Relaxed crystal structures

Th2N2S (P-3m1), relaxed in r2SCAN:
{"group": "P-3m1", "cell": {"a": 4.017, "c": 6.953}, "sites": [["Th", "2d", "1/3", "2/3", 0.2887], ["S", "1a", 0, 0, 0], ["N", "2d", "1/3", "2/3", 0.6304]]}

ThSi2N2 (P-3m1), relaxed in r2SCAN:
{"group": "P-3m1", "cell": {"a": 3.849, "c": 6.506}, "sites": [["Th", "1a", 0, 0, 0], ["N", "2d", "1/3", "2/3", 0.1618], ["Si", "2d", "1/3", "2/3", 0.4312]]}

Cu2ThN2 (P-3m1), relaxed in r2SCAN:
{"group": "P-3m1", "cell": {"a": 3.732, "c": 5.482}, "sites": [["Th", "1a", 0, 0, 0], ["N", "2d", "1/3", "2/3", 0.2242], ["Cu", "2d", "1/3", "2/3", 0.5921]]}

Be2ThN2 (P-3m1), relaxed in r2SCAN:
{"group": "P-3m1", "cell": {"a": 3.132, "c": 6.033}, "sites": [["Th", "1a", 0, 0, 0], ["N", "2d", "1/3", "2/3", 0.3204], ["Be", "2d", "1/3", "2/3", 0.6071]]}

SrBe2N2 (P-3m1), relaxed in r2SCAN:
{"group": "P-3m1", "cell": {"a": 3.177, "c": 5.839}, "sites": [["Sr", "1a", 0, 0, 0], ["N", "2d", "1/3", "2/3", 0.3106], ["Be", "2d", "1/3", "2/3", 0.603]]}

Mg2ThN2 (P-3m1), relaxed in r2SCAN:
{"group": "P-3m1", "cell": {"a": 3.489, "c": 6.608}, "sites": [["Th", "1a", 0, 0, 0], ["N", "2d", "1/3", "2/3", 0.2884], ["Mg", "2d", "1/3", "2/3", 0.633]]}
